Relaxed structures: Pm-3m BaZrO3(110) on I4/mcm BaTe2(101)

5 cells of BaZrO3(110) on 3 of BaTe2(101), with [1-1-1] along [010]; the film is strained by +3.5% and −3.6% in the plane and −0.1% along its normal. The learned potential PET-MAD placed the film on the substrate, for up to three pairs of terminations. DFT then relaxed up to 6 Å on each side of the interface, with the rest of the substrate held and the rest of the film rigid, and the same atoms of each slab alone.

The interface (59 Ba, 105 O, 48 Te and 35 Zr atoms), relaxed in r2SCAN+rVV10:
247
Lattice="3.8305 6.1039 0 -16.5052 6.1039 0 0 0 56" pbc="T T F"
Te -9.403 5.856 6.649
Te -2.625 5.856 6.649
Te -12.352 11.96 6.649
Ba -2.439 2.072 7.378
Ba -12.166 8.176 7.378
Ba -5.387 8.176 7.378
Te -11.795 4.545 7.797
Te -5.017 4.546 7.797
Te 1.762 4.546 7.797
Te -7.003 3.308 9.643
Te -0.224 3.308 9.643
Te -9.951 9.412 9.643
Ba -9.409 5.922 10.116
Ba -2.631 5.922 10.116
Ba -12.357 12.026 10.116
Te -12.812 6.913 10.759
Te -6.034 6.913 10.759
Te 0.745 6.914 10.759
Te -3.099 3.11 12.349
Te -12.825 9.214 12.349
Te -6.047 9.214 12.349
Ba -6.488 4.071 12.983
Ba 0.291 4.071 12.983
Ba -9.436 10.175 12.983
Te -15.606 6.705 13.617
Te -8.828 6.705 13.617
Te -2.049 6.705 13.617
Te -10.927 5.691 15.154
Te -4.148 5.691 15.154
Te 2.631 5.691 15.154
Ba -3.54 2.221 15.789
Ba -13.266 8.325 15.789
Ba -6.488 8.325 15.789
Te -6.929 3.183 16.422
Te -0.15 3.183 16.422
Te -9.877 9.287 16.422
Te -13.707 5.514 17.96
Te -6.929 5.514 17.96
Te -0.15 5.514 17.96
Ba -0.592 0.371 18.594
Ba -10.318 6.475 18.594
Ba -3.54 6.475 18.594
Te -2.931 3.005 19.228
Te -12.658 9.109 19.228
Te -5.88 9.109 19.228
Te -5.03 1.991 20.765
Te -14.757 8.095 20.765
Te -7.979 8.095 20.765
Ba -7.37 4.625 21.399
Ba -0.592 4.625 21.399
Ba -10.318 10.729 21.399
Te -10.759 5.587 22.033
Te -3.981 5.587 22.033
Te 2.798 5.587 22.033
Te -10.754 7.943 23.498
Te -1.022 1.8 23.62
Te -3.95 7.897 23.577
Ba -4.412 2.762 24.205
Ba -14.168 8.842 24.262
Ba -7.344 8.859 24.262
Te -13.624 5.365 24.775
Te -6.701 5.386 24.821
Te 0.061 5.468 24.864
Te -2.532 5.267 25.807
Te -8.789 4.204 26.435
Te -11.757 10.177 26.362
Ba -11.103 6.701 26.834
Ba -0.888 0.675 27.464
Te -3.406 3.211 27.529
Ba -5.109 6.927 27.6
Te 1.786 3.075 27.687
Te -7.771 9.218 27.719
O 1.138 6.336 29.246
O -11.185 6.43 29.25
O -3.175 6.363 29.258
O -15.482 6.158 29.375
O -6.839 6.164 29.39
Ba -0.922 4.882 29.659
O -5.057 8.304 30.142
O -0.824 2.184 30.16
Ba -9.055 4.878 30.198
Ba -13.169 4.909 30.324
Zr -2.783 1.709 30.548
O -4.87 2.006 30.491
Zr -15.313 7.768 30.46
Zr -7.08 7.8 30.489
Ba -4.932 4.765 30.625
Zr -3.071 7.792 30.592
O -9.129 8.007 30.648
Ba -13.418 10.82 30.593
Zr -11.185 7.799 30.663
O -13.26 7.99 30.684
O -7.027 3.516 31.846
O -11.252 9.662 31.787
O -2.832 3.497 31.871
O 1.056 3.461 31.906
O -7.104 9.606 31.852
O -11.147 6.532 32.134
O -15.348 6.563 32.116
O -6.917 6.587 32.119
O -3.153 6.561 32.117
O 1.193 6.559 32.084
Zr -11.067 4.849 33.434
O -13.113 4.919 33.424
Zr -7.009 4.897 33.443
Zr 1.095 4.857 33.425
Zr -11.318 10.998 33.449
Ba -4.832 1.804 33.533
Ba -0.766 1.856 33.505
O -4.966 4.826 33.477
Zr -2.913 4.857 33.453
O -9.034 4.98 33.507
Ba -13.267 7.936 33.503
Ba -9.116 7.909 33.498
Ba -5.089 7.983 33.538
O -13.357 10.922 33.472
O -0.915 5.028 33.584
O -6.947 3.379 34.94
O -2.88 3.379 34.94
O 1.187 3.379 34.94
O -15.2 6.431 34.94
O -11.132 6.431 34.94
O -7.065 6.431 34.94
O -2.998 6.431 34.94
O 1.069 6.431 34.94
O -11.251 9.483 34.94
O -7.184 9.483 34.94
O -4.854 1.853 36.422
Zr -2.821 1.853 36.422
O -0.787 1.853 36.422
Ba -13.107 4.905 36.422
Ba -9.04 4.905 36.422
Ba -4.973 4.905 36.422
Ba -0.906 4.905 36.422
Zr -15.259 7.957 36.422
O -13.225 7.957 36.422
Zr -11.192 7.957 36.422
O -9.158 7.957 36.422
Zr -7.125 7.957 36.422
O -5.091 7.957 36.422
Zr -3.057 7.957 36.422
Ba -13.344 11.009 36.422
O -6.947 3.379 37.904
O -2.88 3.379 37.904
O 1.187 3.379 37.904
O -15.2 6.431 37.904
O -11.132 6.431 37.904
O -7.065 6.431 37.904
O -2.998 6.431 37.904
O 1.069 6.431 37.904
O -11.251 9.483 37.904
O -7.184 9.483 37.904
Ba -4.854 1.853 39.386
Ba -0.787 1.853 39.386
O -13.107 4.905 39.386
Zr -11.073 4.905 39.386
O -9.04 4.905 39.386
Zr -7.006 4.905 39.386
O -4.973 4.905 39.386
Zr -2.939 4.905 39.386
O -0.906 4.905 39.386
Zr 1.128 4.905 39.386
Ba -13.225 7.957 39.386
Ba -9.158 7.957 39.386
Ba -5.091 7.957 39.386
O -13.344 11.009 39.386
Zr -11.31 11.009 39.386
O -6.947 3.379 40.868
O -2.88 3.379 40.868
O 1.187 3.379 40.868
O -15.2 6.431 40.868
O -11.132 6.431 40.868
O -7.065 6.431 40.868
O -2.998 6.431 40.868
O 1.069 6.431 40.868
O -11.251 9.483 40.868
O -7.184 9.483 40.868
O -4.854 1.853 42.35
Zr -2.821 1.853 42.35
O -0.787 1.853 42.35
Ba -13.107 4.905 42.35
Ba -9.04 4.905 42.35
Ba -4.973 4.905 42.35
Ba -0.906 4.905 42.35
Zr -15.259 7.957 42.35
O -13.225 7.957 42.35
Zr -11.192 7.957 42.35
O -9.158 7.957 42.35
Zr -7.125 7.957 42.35
O -5.091 7.957 42.35
Zr -3.057 7.957 42.35
Ba -13.344 11.009 42.35
O -6.947 3.379 43.832
O -2.88 3.379 43.832
O 1.187 3.379 43.832
O -15.2 6.431 43.832
O -11.132 6.431 43.832
O -7.065 6.431 43.832
O -2.998 6.431 43.832
O 1.069 6.431 43.832
O -11.251 9.483 43.832
O -7.184 9.483 43.832
Ba -4.839 1.807 45.282
Ba -0.772 1.807 45.282
Zr -11.077 4.843 45.332
Zr -7.01 4.843 45.332
Zr -2.943 4.843 45.332
Zr 1.125 4.843 45.332
O -13.114 4.977 45.345
O -9.047 4.977 45.345
O -4.98 4.977 45.345
O -0.913 4.977 45.345
Ba -13.21 7.911 45.282
Ba -9.143 7.911 45.282
Ba -5.075 7.911 45.282
Zr -11.314 10.947 45.332
O -13.351 11.081 45.345
O -15.205 6.583 46.653
O -11.138 6.584 46.653
O -7.07 6.584 46.653
O -3.003 6.584 46.653
O 1.064 6.584 46.653
O -6.979 3.482 46.894
O -2.912 3.482 46.894
O 1.155 3.482 46.894
O -11.283 9.586 46.894
O -7.216 9.586 46.894
Zr -2.809 1.565 48.299
Ba -9.069 4.781 48.347
Ba -5.002 4.781 48.347
Ba -0.934 4.781 48.347
Zr -15.247 7.669 48.299
Zr -11.18 7.669 48.299
Zr -7.112 7.669 48.299
Zr -3.045 7.669 48.299
Ba -13.372 10.885 48.347
Ba -9.305 10.885 48.347
O -4.859 2.071 48.493
O -0.791 2.071 48.493
O -13.23 8.175 48.493
O -9.162 8.175 48.493
O -5.095 8.175 48.493
O -15.214 6.074 49.355
O -11.147 6.074 49.355
O -7.08 6.074 49.355
O -3.013 6.074 49.355
O 1.054 6.074 49.355

The strained slab of Pm-3m BaZrO3(110) alone (35 Ba, 105 O and 35 Zr atoms), relaxed in r2SCAN+rVV10:
175
Lattice="3.8305 6.1039 0 -16.5052 6.1039 0 0 0 33.6" pbc="T T F"
O -15.221 6.091 6.837
O -11.154 6.091 6.837
O -7.087 6.092 6.837
O -3.02 6.092 6.837
O 1.047 6.092 6.837
O -4.864 2.081 7.701
O -0.797 2.081 7.7
O -13.235 8.185 7.7
O -9.168 8.184 7.7
O -5.1 8.185 7.701
Ba -9.074 4.79 7.834
Ba -5.007 4.79 7.833
Ba -0.94 4.79 7.833
Ba -13.378 10.893 7.833
Ba -9.311 10.893 7.833
Zr -2.813 1.58 7.893
Zr -15.251 7.684 7.893
Zr -11.184 7.684 7.894
Zr -7.117 7.684 7.894
Zr -3.05 7.685 7.894
O -6.981 3.484 9.296
O -2.914 3.484 9.296
O 1.153 3.484 9.296
O -11.285 9.588 9.296
O -7.218 9.588 9.296
O -15.209 6.588 9.536
O -11.142 6.588 9.537
O -7.074 6.588 9.536
O -3.007 6.588 9.536
O 1.061 6.588 9.536
O -13.119 4.98 10.847
O -9.052 4.98 10.846
O -4.985 4.98 10.846
O -0.918 4.98 10.846
O -13.356 11.084 10.847
Ba -4.843 1.818 10.899
Ba -0.776 1.818 10.899
Zr -11.082 4.854 10.854
Zr -7.015 4.854 10.854
Zr -2.947 4.854 10.854
Zr 1.12 4.855 10.854
Ba -13.214 7.922 10.899
Ba -9.147 7.922 10.899
Ba -5.08 7.922 10.899
Zr -11.318 10.959 10.854
O -6.952 3.388 12.354
O -2.885 3.388 12.354
O 1.182 3.388 12.354
O -15.205 6.44 12.354
O -11.138 6.44 12.354
O -7.071 6.44 12.354
O -3.004 6.44 12.354
O 1.063 6.44 12.354
O -11.256 9.492 12.354
O -7.189 9.492 12.354
O -4.86 1.862 13.836
Zr -2.826 1.862 13.836
O -0.793 1.862 13.836
Ba -13.112 4.914 13.836
Ba -9.045 4.914 13.836
Ba -4.978 4.914 13.836
Ba -0.911 4.914 13.836
Zr -15.264 7.966 13.836
O -13.231 7.966 13.836
Zr -11.197 7.966 13.836
O -9.164 7.966 13.836
Zr -7.13 7.966 13.836
O -5.096 7.966 13.836
Zr -3.063 7.966 13.836
Ba -13.349 11.018 13.836
O -6.952 3.388 15.318
O -2.885 3.388 15.318
O 1.182 3.388 15.318
O -15.205 6.44 15.318
O -11.138 6.44 15.318
O -7.071 6.44 15.318
O -3.004 6.44 15.318
O 1.063 6.44 15.318
O -11.256 9.492 15.318
O -7.189 9.492 15.318
Ba -4.86 1.862 16.8
Ba -0.793 1.862 16.8
O -13.112 4.914 16.8
Zr -11.079 4.914 16.8
O -9.045 4.914 16.8
Zr -7.012 4.914 16.8
O -4.978 4.914 16.8
Zr -2.945 4.914 16.8
O -0.911 4.914 16.8
Zr 1.123 4.914 16.8
Ba -13.231 7.966 16.8
Ba -9.164 7.966 16.8
Ba -5.096 7.966 16.8
O -13.349 11.018 16.8
Zr -11.315 11.018 16.8
O -6.952 3.388 18.283
O -2.885 3.388 18.283
O 1.182 3.388 18.283
O -15.205 6.44 18.283
O -11.138 6.44 18.283
O -7.071 6.44 18.283
O -3.004 6.44 18.283
O 1.063 6.44 18.283
O -11.256 9.492 18.283
O -7.189 9.492 18.283
O -4.86 1.862 19.765
Zr -2.826 1.862 19.765
O -0.793 1.862 19.765
Ba -13.112 4.914 19.765
Ba -9.045 4.914 19.765
Ba -4.978 4.914 19.765
Ba -0.911 4.914 19.765
Zr -15.264 7.966 19.765
O -13.231 7.966 19.765
Zr -11.197 7.966 19.765
O -9.164 7.966 19.765
Zr -7.13 7.966 19.765
O -5.096 7.966 19.765
Zr -3.063 7.966 19.765
Ba -13.349 11.018 19.765
O -6.952 3.388 21.247
O -2.885 3.388 21.247
O 1.182 3.388 21.247
O -15.205 6.44 21.247
O -11.138 6.44 21.247
O -7.071 6.44 21.247
O -3.004 6.44 21.247
O 1.063 6.44 21.247
O -11.256 9.492 21.247
O -7.189 9.492 21.247
Ba -4.844 1.816 22.697
Ba -0.777 1.816 22.697
Zr -11.082 4.852 22.747
Zr -7.015 4.852 22.747
Zr -2.948 4.852 22.747
Zr 1.119 4.852 22.747
Ba -13.215 7.92 22.697
Ba -9.148 7.92 22.697
Ba -5.081 7.92 22.697
Zr -11.319 10.956 22.747
O -13.12 4.986 22.76
O -9.053 4.986 22.76
O -4.986 4.986 22.76
O -0.919 4.986 22.76
O -13.357 11.09 22.76
O -15.21 6.593 24.068
O -11.143 6.593 24.068
O -7.076 6.593 24.068
O -3.009 6.593 24.068
O 1.058 6.593 24.068
O -6.985 3.491 24.308
O -2.918 3.491 24.308
O 1.15 3.491 24.308
O -11.288 9.595 24.308
O -7.221 9.595 24.308
Zr -2.814 1.574 25.713
Zr -15.252 7.678 25.713
Zr -11.185 7.678 25.713
Zr -7.118 7.678 25.713
Zr -3.051 7.678 25.713
Ba -9.074 4.79 25.762
Ba -5.007 4.79 25.762
Ba -0.94 4.791 25.762
Ba -13.378 10.894 25.762
Ba -9.311 10.894 25.762
O -4.864 2.081 25.907
O -0.797 2.081 25.907
O -13.235 8.185 25.907
O -9.168 8.184 25.907
O -5.101 8.184 25.907
O -15.22 6.083 26.769
O -11.153 6.083 26.769
O -7.085 6.083 26.769
O -3.018 6.083 26.769
O 1.049 6.083 26.769
